Relaxed structures: P63/mmc Mg(0001) on Cmcm Hf3AlN(001)

8 cells of Mg(0001) on 4 of Hf3AlN(001), with [11-20] along [100]; the film is strained by +4.9% and +4.1% in the plane and −2.2% along its normal. The learned potential PET-MAD placed the film on the substrate, for up to three pairs of terminations. DFT then relaxed up to 6 Å on each side of the interface, with the rest of the substrate held and the rest of the film rigid, and the same atoms of each slab alone.

The interface (Al12Hf36Mg40N12), relaxed in r2SCAN+rVV10:
100
Lattice="-6.5896 0 0 0 -11.3254 0 0 0 38.4" pbc="T T F"
Al -6.588 -8.538 7.335
Al -3.293 -8.538 7.335
Al -4.941 -2.876 7.335
Al -1.646 -2.876 7.335
Hf -4.944 -6.16 7.576
Hf -1.649 -6.16 7.576
Hf -3.296 -0.497 7.576
Hf -0.001 -0.497 7.576
Hf -4.943 -9.866 9.301
Hf -1.649 -9.866 9.301
Hf -3.296 -4.203 9.301
Hf -0.001 -4.203 9.301
N -4.943 -5.676 9.704
N -1.648 -5.676 9.704
N -3.296 -0.014 9.704
N -0.001 -0.014 9.704
Hf -3.296 -7.131 10.039
Hf -0.001 -7.131 10.039
Hf -4.943 -1.468 10.039
Hf -1.648 -1.468 10.039
Hf -3.294 -10.854 11.876
Hf 0.001 -10.854 11.876
Al -4.941 -8.543 11.886
Al -1.646 -8.543 11.886
Hf -4.942 -5.191 11.876
Hf -1.647 -5.191 11.876
Al -6.588 -2.88 11.886
Al -3.294 -2.88 11.886
Hf -3.295 -7.118 13.713
Hf 0 -7.118 13.713
Hf -4.942 -1.456 13.713
Hf -1.647 -1.456 13.713
N -4.942 -5.663 14.085
N -1.647 -5.663 14.085
N -3.295 0 14.085
N 0 0 14.085
Hf -4.942 -9.861 14.46
Hf -1.647 -9.861 14.46
Hf -3.295 -4.198 14.46
Hf 0 -4.198 14.46
Al -3.295 -8.479 16.313
Al 0 -8.479 16.312
Hf -4.941 -6.151 16.279
Hf -1.646 -6.151 16.279
Al -4.943 -2.817 16.313
Al -1.648 -2.817 16.312
Hf -3.297 -0.488 16.279
Hf -0.002 -0.488 16.279
Hf -4.941 -9.864 18.192
Hf -1.647 -9.864 18.192
Hf -3.296 -4.201 18.192
Hf -0.001 -4.201 18.192
N -4.937 -5.691 18.514
N -1.642 -5.691 18.514
N -3.3 -0.028 18.514
N -0.005 -0.028 18.514
Hf -6.585 -7.121 18.828
Hf -3.29 -7.121 18.828
Hf -4.947 -1.458 18.828
Hf -1.652 -1.458 18.828
Mg -3.316 -10.98 20.718
Mg -0.021 -10.98 20.718
Mg -4.921 -5.317 20.718
Mg -1.626 -5.317 20.718
Mg -4.973 -8.427 21.113
Mg -1.679 -8.427 21.113
Mg -6.559 -2.765 21.113
Mg -3.264 -2.765 21.113
Mg -6.296 -6.665 23.253
Mg -3.001 -6.665 23.253
Mg -5.236 -1.002 23.253
Mg -1.941 -1.002 23.253
Mg -3.721 -9.65 23.535
Mg -0.426 -9.65 23.535
Mg -4.517 -3.988 23.535
Mg -1.222 -3.988 23.535
Mg -5.767 -10.718 25.998
Mg -2.472 -10.718 25.998
Mg -4.12 -7.887 25.998
Mg -0.825 -7.887 25.998
Mg -5.767 -5.056 25.998
Mg -2.472 -5.056 25.998
Mg -4.12 -2.224 25.998
Mg -0.825 -2.224 25.998
Mg -4.119 -9.78 28.556
Mg -0.824 -9.78 28.556
Mg -5.766 -6.949 28.556
Mg -2.471 -6.949 28.556
Mg -4.119 -4.117 28.556
Mg -0.824 -4.117 28.556
Mg -5.766 -1.286 28.556
Mg -2.471 -1.286 28.556
Mg -5.766 -10.72 31.115
Mg -2.471 -10.72 31.115
Mg -4.119 -7.888 31.115
Mg -0.824 -7.888 31.115
Mg -5.766 -5.057 31.115
Mg -2.471 -5.057 31.115
Mg -4.119 -2.226 31.115
Mg -0.824 -2.226 31.115

The strained slab of P63/mmc Mg(0001) alone (Mg40), relaxed in r2SCAN+rVV10:
40
Lattice="-6.5896 0 0 0 -11.3254 0 0 0 24" pbc="T T F"
Mg -5.771 -8.809 6.899
Mg -2.474 -8.811 6.897
Mg -4.123 -5.977 6.896
Mg -0.829 -5.981 6.898
Mg -5.768 -3.146 6.899
Mg -2.471 -3.147 6.894
Mg -4.122 -0.314 6.895
Mg -0.828 -0.315 6.895
Mg -4.12 -9.742 9.444
Mg -0.824 -9.743 9.446
Mg -5.768 -6.911 9.446
Mg -2.476 -6.913 9.445
Mg -0.83 -4.081 9.445
Mg -2.473 -1.251 9.443
Mg -5.772 -1.249 9.445
Mg -4.127 -4.083 9.45
Mg -5.773 -10.679 11.989
Mg -2.478 -10.679 11.989
Mg -4.125 -7.847 11.989
Mg -0.831 -7.847 11.989
Mg -5.773 -5.016 11.989
Mg -2.478 -5.016 11.989
Mg -4.125 -2.185 11.989
Mg -0.831 -2.185 11.989
Mg -4.124 -9.74 14.547
Mg -0.83 -9.74 14.547
Mg -5.772 -6.909 14.547
Mg -2.477 -6.909 14.547
Mg -4.124 -4.078 14.547
Mg -0.83 -4.078 14.547
Mg -5.772 -1.246 14.547
Mg -2.477 -1.246 14.547
Mg -5.772 -10.68 17.106
Mg -2.477 -10.68 17.106
Mg -4.124 -7.849 17.106
Mg -0.829 -7.849 17.106
Mg -5.772 -5.018 17.106
Mg -2.477 -5.018 17.106
Mg -4.124 -2.186 17.106
Mg -0.829 -2.186 17.106

The interface (Al12Hf36Mg40N12), relaxed in r2SCAN+rVV10:
100
Lattice="-6.5896 0 0 0 -11.3254 0 0 0 38.4" pbc="T T F"
Hf -6.587 -7.142 7.374
Hf -3.292 -7.142 7.374
Hf -4.939 -1.48 7.374
Hf -1.645 -1.48 7.374
N -4.944 -5.727 7.533
N -1.65 -5.727 7.533
N -3.297 -0.064 7.533
N -0.002 -0.064 7.533
Hf -4.945 -9.894 7.979
Hf -1.65 -9.894 7.979
Hf -3.297 -4.231 7.979
Hf -0.003 -4.231 7.979
Al -6.583 -8.481 9.842
Al -3.288 -8.481 9.842
Al -4.936 -2.818 9.842
Al -1.641 -2.818 9.842
Hf -4.94 -6.126 9.863
Hf -1.645 -6.126 9.863
Hf -6.588 -0.463 9.863
Hf -3.293 -0.463 9.863
Hf -4.943 -9.863 11.713
Hf -1.648 -9.863 11.713
Hf -3.295 -4.2 11.713
Hf -0.001 -4.2 11.713
N -4.942 -5.663 12.064
N -1.647 -5.663 12.064
N -3.295 0 12.064
N 0 0 12.064
Hf -3.295 -7.118 12.436
Hf 0 -7.118 12.436
Hf -4.942 -1.456 12.436
Hf -1.647 -1.456 12.436
Hf -3.296 -10.844 14.282
Hf -0.001 -10.844 14.282
Al -4.942 -8.52 14.288
Al -1.648 -8.52 14.288
Hf -4.942 -5.181 14.281
Hf -1.647 -5.181 14.282
Al -3.295 -2.857 14.288
Al 0 -2.857 14.288
Hf -3.295 -7.115 16.154
Hf 0 -7.115 16.154
Hf -4.943 -1.452 16.154
Hf -1.648 -1.452 16.154
N -4.942 -5.67 16.477
N -1.647 -5.67 16.476
N -3.296 -0.007 16.477
N -0.001 -0.007 16.477
Hf -4.945 -9.848 16.836
Hf -1.651 -9.848 16.834
Hf -6.587 -4.186 16.835
Hf -3.293 -4.186 16.835
Al -3.299 -8.497 18.719
Al -0.009 -8.498 18.719
Hf -4.944 -6.1 18.662
Hf -1.649 -6.098 18.662
Al -4.937 -2.834 18.719
Al -1.642 -2.834 18.719
Hf -3.294 -0.436 18.663
Hf 0.001 -0.436 18.663
Mg -4.96 -9.882 20.659
Mg -1.666 -9.883 20.662
Mg -6.572 -4.22 20.658
Mg -3.278 -4.22 20.658
Mg -3.326 -7.177 21.23
Mg -0.031 -7.177 21.23
Mg -4.913 -1.514 21.232
Mg -1.618 -1.514 21.232
Mg -3.419 -11.081 23.289
Mg -0.125 -11.082 23.289
Mg -4.82 -5.422 23.28
Mg -1.525 -5.421 23.28
Mg -5.095 -8.458 23.514
Mg -1.8 -8.457 23.515
Mg -6.443 -2.804 23.513
Mg -3.148 -2.804 23.513
Mg -5.739 -9.955 26.04
Mg -2.444 -9.955 26.04
Mg -4.092 -7.124 26.04
Mg -0.797 -7.124 26.04
Mg -5.739 -4.293 26.04
Mg -2.444 -4.293 26.04
Mg -4.092 -1.461 26.04
Mg -0.797 -1.461 26.04
Mg -4.091 -10.894 28.598
Mg -0.796 -10.894 28.598
Mg -5.738 -8.062 28.598
Mg -2.443 -8.062 28.598
Mg -4.091 -5.231 28.598
Mg -0.796 -5.231 28.598
Mg -5.738 -2.4 28.598
Mg -2.443 -2.4 28.598
Mg -5.738 -9.954 31.156
Mg -2.443 -9.954 31.156
Mg -4.09 -7.122 31.156
Mg -0.796 -7.122 31.156
Mg -5.738 -4.291 31.156
Mg -2.443 -4.291 31.156
Mg -4.09 -1.46 31.156
Mg -0.796 -1.46 31.156
